Relaxed structures: Immm LiC(011) on Fm-3m BaF2(110)

6 cells of LiC(011) on 3 of BaF2(110), with [01-1] along [1-1-2]; the film is strained by +5.0% and −0.8% in the plane and −2.2% along its normal. The learned potential PET-MAD placed the film on the substrate, for up to three pairs of terminations. DFT then relaxed up to 6 Å on each side of the interface, with the rest of the substrate held and the rest of the film rigid, and the same atoms of each slab alone.

The interface (27 Ba, 72 C, 54 F and 72 Li atoms), relaxed in r2SCAN+rVV10:
225
Lattice="4.3524 6.1552 0 -8.7048 6.1552 0 0 0 51.84" pbc="T T F"
F -6.527 4.73 6.628
F -2.175 4.73 6.628
F 2.177 4.73 6.628
F -6.528 7.579 6.638
F -2.176 7.579 6.638
F 2.176 7.579 6.638
Ba -0.001 0 6.716
Ba -4.354 6.155 6.716
Ba -0.001 6.155 6.716
Ba -2.179 3.079 8.693
Ba 2.174 3.079 8.693
Ba -2.179 9.234 8.693
F 0 1.529 8.773
F -4.354 4.629 8.772
F -0.001 4.629 8.772
F -4.352 7.684 8.773
F 0 7.684 8.773
F -4.354 10.784 8.772
F -2.177 1.545 10.935
F -2.175 4.61 10.935
F 2.177 4.61 10.935
F -6.53 7.7 10.935
F -2.177 7.7 10.935
F -2.176 10.765 10.935
Ba -0.002 0 10.967
Ba -4.354 6.156 10.967
Ba -0.002 6.156 10.967
F 0 1.539 13.133
Ba -2.176 3.078 13.133
Ba 2.176 3.078 13.133
F -4.352 4.616 13.133
F 0 4.616 13.133
F -4.352 7.694 13.133
F 0 7.694 13.133
Ba -2.176 9.233 13.133
F -4.352 10.772 13.133
Ba 0 0 15.309
F -2.176 1.539 15.309
F -6.529 4.616 15.309
F -2.176 4.616 15.309
F 2.176 4.616 15.309
Ba -4.352 6.155 15.309
Ba 0 6.155 15.309
F -6.529 7.694 15.309
F -2.176 7.694 15.309
F 0 1.539 17.485
Ba -2.176 3.078 17.485
Ba 2.176 3.078 17.485
F -4.352 4.616 17.485
F 0 4.616 17.485
F -4.352 7.694 17.485
F 0 7.694 17.485
Ba -2.176 9.233 17.485
F -4.352 10.772 17.485
F -6.536 4.639 19.64
Ba 0.018 6.165 19.644
F -2.172 7.68 19.639
F -2.162 1.583 19.725
F -2.162 4.607 19.714
F 2.173 4.615 19.669
Ba -4.343 6.141 19.656
Ba 4.329 6.17 19.709
F -6.542 7.677 19.657
F 0.001 4.657 21.822
F -4.379 7.673 21.806
F 0.042 7.782 21.791
Ba -2.196 9.25 21.764
F -0.033 1.477 21.948
F -4.332 4.623 21.895
Ba -6.552 9.191 21.861
F -4.365 10.761 21.9
Ba -2.112 3.113 21.996
Ba 0.072 6.27 23.877
F -2.337 7.79 23.888
F 2.004 4.468 24.014
Ba -4.413 6.163 23.985
F -6.562 7.66 24.011
F -2.153 10.595 24.067
F -2.123 1.506 24.163
F -2.054 4.918 24.225
Ba -4.348 12.143 24.227
Li -2.754 9.167 25.094
Li 1.78 2.972 25.363
Li 2.163 7.686 26.091
Li -1.629 5.165 26.173
C -4.691 9.559 26.237
C 0.187 1.708 26.497
C 0.922 5.854 26.597
Li -0.689 9.647 26.689
C -5.386 5.82 26.801
C -1.996 7.982 26.808
C -2.744 3.65 26.899
Li -4.271 7.528 26.963
C -0.349 0.951 27.341
C -5.334 9.277 27.278
C 0.379 5.04 27.378
C -6.103 5.116 27.539
C -2.362 6.977 27.455
C -3.309 2.773 27.577
Li 2.733 5.283 27.793
Li -6.849 7.293 27.829
Li -0.747 3.22 27.886
Li -3.585 5.25 28.046
Li -0.118 7.226 27.983
Li -3.144 9.71 27.955
Li -5.596 9.01 29.526
Li -0.503 0.745 29.554
Li 0.271 4.848 29.595
Li -3.351 2.755 29.702
Li -6.241 4.884 29.695
Li -2.583 6.937 29.683
C -0.982 3.055 30.097
C -3.867 5.144 30.144
C 2.608 5.099 30.067
C -6.838 7.173 30.075
C -0.249 7.188 30.135
C -3.223 9.228 30.074
C -1.515 2.327 30.963
C -4.416 4.378 30.963
C 2.112 4.378 30.963
C -7.318 6.43 30.963
C -0.789 6.43 30.963
C -3.691 8.482 30.963
Li 0.813 2.593 31.416
Li -2.088 4.645 31.416
Li -4.99 6.697 31.416
Li 1.539 6.697 31.416
Li -1.363 8.748 31.416
Li -4.265 10.8 31.416
Li -1.692 2.111 33.133
Li -4.593 4.163 33.133
Li 1.935 4.163 33.133
Li -7.495 6.215 33.133
Li -0.966 6.215 33.133
Li -3.868 8.267 33.133
C 0.637 2.374 33.583
C -2.264 4.426 33.583
C -5.166 6.478 33.583
C 1.363 6.478 33.583
C -1.539 8.529 33.583
C -4.44 10.581 33.583
C 0.157 1.614 34.454
C -2.744 3.666 34.454
C -5.646 5.717 34.454
C 0.883 5.717 34.454
C -2.019 7.769 34.454
C -4.92 9.821 34.454
Li -0.416 3.932 34.908
Li -3.318 5.984 34.908
Li 3.211 5.984 34.908
Li -6.22 8.036 34.908
Li 0.309 8.036 34.908
Li -2.593 10.087 34.908
Li -0.019 1.398 36.624
Li -2.921 3.45 36.624
Li -5.823 5.502 36.624
Li 0.706 5.502 36.624
Li -2.196 7.554 36.624
Li -5.097 9.605 36.624
C -0.592 3.713 37.074
C -3.494 5.765 37.074
C 3.035 5.765 37.074
C -6.395 7.817 37.074
C 0.133 7.816 37.074
C -2.768 9.868 37.074
C -1.072 2.953 37.946
C -3.974 5.004 37.946
C 2.555 5.004 37.946
C -6.875 7.056 37.946
C -0.347 7.056 37.946
C -3.248 9.108 37.946
Li 1.256 3.219 38.399
Li -1.646 5.271 38.399
Li -4.547 7.323 38.399
Li 1.981 7.323 38.399
Li -0.92 9.374 38.399
Li -3.822 11.426 38.399
Li -1.249 2.737 40.115
Li -4.151 4.789 40.115
Li 2.378 4.789 40.115
Li -7.052 6.841 40.115
Li -0.524 6.841 40.115
Li -3.425 8.893 40.115
C 1.08 3 40.565
C -1.822 5.052 40.565
C -4.723 7.104 40.565
C 1.805 7.104 40.565
C -1.096 9.155 40.565
C -3.998 11.207 40.565
C 0.557 2.247 41.412
C -2.345 4.299 41.412
C -5.246 6.351 41.412
C 1.282 6.351 41.412
C -1.619 8.402 41.412
C -4.521 10.454 41.412
Li 0.018 4.564 41.878
Li -2.884 6.616 41.878
Li 3.645 6.616 41.878
Li -5.786 8.668 41.878
Li 0.743 8.668 41.878
Li -2.159 10.72 41.878
Li 0.418 2.041 43.605
Li -2.483 4.093 43.605
Li -5.385 6.145 43.605
Li 1.143 6.145 43.605
Li -1.758 8.196 43.605
Li -4.66 10.248 43.605
C -0.121 4.364 44.072
C -3.023 6.415 44.072
C 3.506 6.415 44.072
C -5.925 8.467 44.072
C 0.604 8.467 44.072
C -2.298 10.519 44.072
C -0.678 3.576 44.865
C -3.58 5.628 44.865
C 2.949 5.628 44.865
C -6.481 7.68 44.865
C 0.047 7.68 44.865
C -2.854 9.732 44.865
Li -1.905 1.841 45.223
Li -4.806 3.893 45.223
Li 1.722 3.893 45.223
Li -7.708 5.945 45.223
Li -1.179 5.945 45.223
Li -4.081 7.997 45.223

The strained slab of Immm LiC(011) alone (72 C and 72 Li atoms), relaxed in r2SCAN+rVV10:
144
Lattice="4.3524 6.1552 0 -8.7048 6.1552 0 0 0 32" pbc="T T F"
Li 1.454 3.462 6.526
Li -1.448 5.513 6.526
Li -4.349 7.565 6.526
Li 2.179 7.565 6.526
Li -0.723 9.617 6.526
Li -3.624 11.669 6.526
C 0.235 1.738 6.894
C -2.667 3.789 6.894
C -5.569 5.841 6.894
C 0.96 5.841 6.894
C -1.942 7.893 6.894
C -4.843 9.945 6.894
C -0.331 0.938 7.672
C -3.233 2.989 7.672
C -6.134 5.041 7.672
C 0.395 5.041 7.673
C -2.507 7.093 7.673
C -5.409 9.145 7.673
Li -0.856 3.274 8.162
Li -3.758 5.325 8.162
Li 2.771 5.325 8.162
Li -6.659 7.377 8.162
Li -0.131 7.377 8.162
Li -3.032 9.429 8.162
Li -0.462 0.752 9.865
Li -3.364 2.804 9.865
Li -6.266 4.856 9.865
Li 0.263 4.856 9.865
Li -2.639 6.908 9.865
Li -5.54 8.959 9.865
C -1.007 3.064 10.333
C -3.909 5.116 10.333
C 2.62 5.116 10.333
C -6.81 7.168 10.333
C -0.282 7.168 10.333
C -3.183 9.219 10.333
C -1.524 2.316 11.191
C -4.426 4.368 11.191
C 2.103 4.368 11.191
C -7.327 6.42 11.191
C -0.799 6.42 11.191
C -3.7 8.472 11.191
Li 0.804 2.583 11.644
Li -2.098 4.635 11.644
Li -4.999 6.686 11.644
Li 1.529 6.686 11.644
Li -1.372 8.738 11.644
Li -4.274 10.79 11.644
Li -1.701 2.101 13.361
Li -4.602 4.153 13.361
Li 1.926 4.153 13.361
Li -7.504 6.204 13.361
Li -0.975 6.204 13.361
Li -3.877 8.256 13.361
C 0.628 2.364 13.811
C -2.273 4.415 13.811
C -5.175 6.467 13.811
C 1.354 6.467 13.811
C -1.548 8.519 13.811
C -4.45 10.571 13.811
C 0.148 1.603 14.682
C -2.754 3.655 14.682
C -5.655 5.707 14.682
C 0.873 5.707 14.682
C -2.028 7.759 14.682
C -4.93 9.81 14.682
Li -0.426 3.922 15.136
Li -3.327 5.973 15.136
Li 3.201 5.973 15.136
Li -6.229 8.025 15.136
Li 0.3 8.025 15.136
Li -2.602 10.077 15.136
Li -0.029 1.388 16.852
Li -2.93 3.44 16.852
Li -5.832 5.492 16.852
Li 0.697 5.492 16.852
Li -2.205 7.543 16.852
Li -5.106 9.595 16.852
C -0.601 3.703 17.302
C -3.503 5.754 17.302
C 3.026 5.754 17.302
C -6.404 7.806 17.302
C 0.124 7.806 17.302
C -2.778 9.858 17.302
C -1.081 2.942 18.174
C -3.983 4.994 18.174
C 2.546 4.994 18.174
C -6.885 7.046 18.174
C -0.356 7.046 18.174
C -3.258 9.098 18.174
Li 1.247 3.209 18.627
Li -1.655 5.261 18.627
Li -4.557 7.312 18.627
Li 1.972 7.312 18.627
Li -0.93 9.364 18.627
Li -3.831 11.416 18.627
Li -1.258 2.727 20.344
Li -4.16 4.779 20.344
Li 2.369 4.779 20.344
Li -7.061 6.83 20.344
Li -0.533 6.83 20.344
Li -3.434 8.882 20.344
C 1.071 2.99 20.794
C -1.831 5.042 20.794
C -4.732 7.093 20.794
C 1.796 7.093 20.794
C -1.105 9.145 20.794
C -4.007 11.197 20.794
C 0.548 2.237 21.64
C -2.354 4.289 21.64
C -5.255 6.34 21.64
C 1.273 6.34 21.64
C -1.628 8.392 21.64
C -4.53 10.444 21.64
Li 0.008 4.554 22.106
Li -2.893 6.606 22.106
Li 3.635 6.606 22.106
Li -5.795 8.658 22.106
Li 0.734 8.658 22.106
Li -2.168 10.709 22.106
Li 0.409 2.031 23.833
Li -2.493 4.083 23.833
Li -5.394 6.134 23.833
Li 1.134 6.134 23.833
Li -1.767 8.186 23.833
Li -4.669 10.238 23.833
C -0.131 4.353 24.3
C -3.032 6.405 24.3
C 3.496 6.405 24.3
C -5.934 8.457 24.3
C 0.595 8.457 24.3
C -2.307 10.508 24.3
C -0.687 3.566 25.093
C -3.589 5.618 25.093
C 2.94 5.618 25.093
C -6.491 7.67 25.093
C 0.038 7.669 25.093
C -2.864 9.721 25.093
Li -1.914 1.831 25.451
Li -4.816 3.883 25.451
Li 1.713 3.883 25.451
Li -7.717 5.935 25.451
Li -1.189 5.935 25.451
Li -4.09 7.986 25.451
